Relaxed surfaces of ScPtGe (Pnma)

Miller indices refer to the conventional cell with roughly a = 6.6 Å, b = 4.2 Å, c = 7.5 Å. A slab's termination, or an adsorbate's site, needn't be the most stable one. Unless it was free, the lattice is the bulk crystal's, which may come from another functional.

A (101) slab (8 Ge, 8 Pt and 8 Sc atoms), relaxed in r2SCAN:
24
Lattice="4.2187 0 0 0 9.9684 0 0 0 22.8024" pbc="T T F"
Ge 1.055 0.152 7.475
Sc 3.164 2.022 7.567
Sc 1.055 7.081 7.687
Ge 1.055 3.893 7.769
Pt 3.164 5.117 7.871
Pt 3.164 9.137 8.308
Ge 3.164 6.945 9.502
Pt 1.055 2.028 9.579
Ge 3.164 0.948 10.315
Sc 3.164 3.91 10.364
Sc 1.055 8.93 10.368
Pt 1.055 6.066 10.482
Pt 3.164 9.447 12.32
Sc 1.055 1.635 12.438
Sc 3.164 6.584 12.434
Ge 1.055 4.597 12.487
Pt 3.164 3.517 13.224
Ge 1.055 8.568 13.301
Pt 1.055 6.377 14.494
Pt 1.055 0.428 14.932
Ge 3.164 1.652 15.033
Sc 3.164 8.433 15.116
Sc 1.055 3.523 15.235
Ge 3.164 5.393 15.327

A (101) slab with O added as an adsorbate (16 Ge, 1 O, 16 Pt and 16 Sc atoms), relaxed in r2SCAN with the first 24 atoms held:
49
Lattice="8.4374 0 0 0 9.9684 0 0 0 22.8024" pbc="T T F"
Ge 1.055 0.152 6.225
Ge 5.273 0.152 6.225
Sc 3.164 2.022 6.317
Sc 7.383 2.022 6.317
Sc 1.055 7.081 6.437
Sc 5.273 7.081 6.437
Ge 1.055 3.893 6.519
Ge 5.273 3.893 6.519
Pt 3.164 5.117 6.621
Pt 7.383 5.117 6.621
Pt 3.164 9.137 7.058
Pt 7.383 9.137 7.058
Pt 1.055 2.028 8.329
Pt 5.273 2.028 8.329
Ge 3.164 6.945 8.252
Ge 7.383 6.945 8.252
Ge 3.164 0.948 9.065
Ge 7.383 0.948 9.065
Sc 3.164 3.91 9.114
Sc 7.383 3.91 9.114
Sc 1.055 8.93 9.118
Sc 5.273 8.93 9.118
Pt 1.055 6.066 9.232
Pt 5.273 6.066 9.232
Pt 3.164 9.499 11.112
Pt 7.383 9.455 11.107
Sc 0.929 1.617 11.166
Sc 5.399 1.617 11.166
Sc 3.164 6.608 11.241
Sc 7.383 6.575 11.188
Ge 1.072 4.62 11.267
Ge 5.256 4.62 11.267
Pt 3.164 3.33 11.729
Pt 7.383 3.548 11.988
Ge 1.057 8.582 12.108
Ge 5.271 8.582 12.108
Ge 3.164 1.344 13.188
Pt 1.041 6.332 13.239
Pt 5.287 6.332 13.239
Pt 0.932 0.488 13.748
Pt 5.396 0.488 13.748
Ge 7.383 1.869 13.899
Sc 7.383 8.369 13.911
Sc 1.403 3.585 14.002
Sc 4.925 3.585 14.002
Sc 3.164 8.628 13.959
Ge 7.383 5.283 14.132
Ge 3.164 5.967 14.437
O 3.164 4.128 14.911

A (101) slab with O added as an adsorbate (16 Ge, 1 O, 16 Pt and 16 Sc atoms), relaxed in r2SCAN with the first 24 atoms held:
49
Lattice="8.4374 0 0 0 9.9684 0 0 0 22.8024" pbc="T T F"
Ge 1.055 0.152 6.225
Ge 5.273 0.152 6.225
Sc 3.164 2.022 6.317
Sc 7.383 2.022 6.317
Sc 1.055 7.081 6.437
Sc 5.273 7.081 6.437
Ge 1.055 3.893 6.519
Ge 5.273 3.893 6.519
Pt 3.164 5.117 6.621
Pt 7.383 5.117 6.621
Pt 3.164 9.137 7.058
Pt 7.383 9.137 7.058
Pt 1.055 2.028 8.329
Pt 5.273 2.028 8.329
Ge 3.164 6.945 8.252
Ge 7.383 6.945 8.252
Ge 3.164 0.948 9.065
Ge 7.383 0.948 9.065
Sc 3.164 3.91 9.114
Sc 7.383 3.91 9.114
Sc 1.055 8.93 9.118
Sc 5.273 8.93 9.118
Pt 1.055 6.066 9.232
Pt 5.273 6.066 9.232
Sc 5.273 1.61 11.109
Sc 1.055 1.608 11.164
Ge 1.055 4.552 11.17
Ge 5.273 4.621 11.227
Sc 3.185 6.626 11.215
Sc 7.362 6.626 11.215
Pt 3.213 9.54 11.161
Pt 7.334 9.54 11.161
Ge 1.055 8.537 11.926
Pt 3.181 3.563 11.976
Pt 7.366 3.563 11.976
Ge 5.273 8.552 12.247
Pt 1.055 6.293 13.137
Ge 3.234 1.424 13.249
Ge 7.313 1.425 13.249
Pt 5.274 6.325 13.262
Pt 1.055 0.655 13.815
Pt 5.274 0.372 13.904
Sc 1.055 3.433 13.881
Sc 5.274 3.474 13.931
Ge 3.161 5.341 14.074
Ge 7.386 5.341 14.074
Sc 2.755 8.376 14.183
Sc 7.792 8.376 14.183
O 1.055 8.733 15.103

A (101) slab (16 Ge, 16 Pt and 16 Sc atoms), relaxed in r2SCAN with the first 24 atoms held:
48
Lattice="8.4374 0 0 0 9.9684 0 0 0 22.8024" pbc="T T F"
Ge 1.055 0.152 6.225
Ge 5.273 0.152 6.225
Sc 3.164 2.022 6.317
Sc 7.383 2.022 6.317
Sc 1.055 7.081 6.437
Sc 5.273 7.081 6.437
Ge 1.055 3.893 6.519
Ge 5.273 3.893 6.519
Pt 3.164 5.117 6.621
Pt 7.383 5.117 6.621
Pt 3.164 9.137 7.058
Pt 7.383 9.137 7.058
Pt 1.055 2.028 8.329
Pt 5.273 2.028 8.329
Ge 3.164 6.945 8.252
Ge 7.383 6.945 8.252
Ge 3.164 0.948 9.065
Ge 7.383 0.948 9.065
Sc 3.164 3.91 9.114
Sc 7.383 3.91 9.114
Sc 1.055 8.93 9.118
Sc 5.273 8.93 9.118
Pt 1.055 6.066 9.232
Pt 5.273 6.066 9.232
Pt 3.164 9.467 11.085
Pt 7.383 9.454 11.076
Sc 1.045 1.633 11.185
Sc 5.283 1.633 11.185
Ge 1.052 4.597 11.239
Ge 5.276 4.597 11.239
Sc 3.164 6.582 11.189
Sc 7.383 6.589 11.194
Pt 3.164 3.522 11.967
Pt 7.383 3.515 11.982
Ge 1.058 8.556 12.043
Ge 5.271 8.556 12.043
Pt 1.057 6.375 13.239
Pt 5.271 6.375 13.239
Pt 1.055 0.408 13.679
Pt 5.273 0.408 13.679
Ge 3.164 1.649 13.746
Ge 7.383 1.654 13.79
Sc 3.164 8.431 13.872
Sc 7.383 8.448 13.87
Sc 1.046 3.527 14
Sc 5.282 3.527 14
Ge 3.164 5.385 14.09
Ge 7.383 5.396 14.08
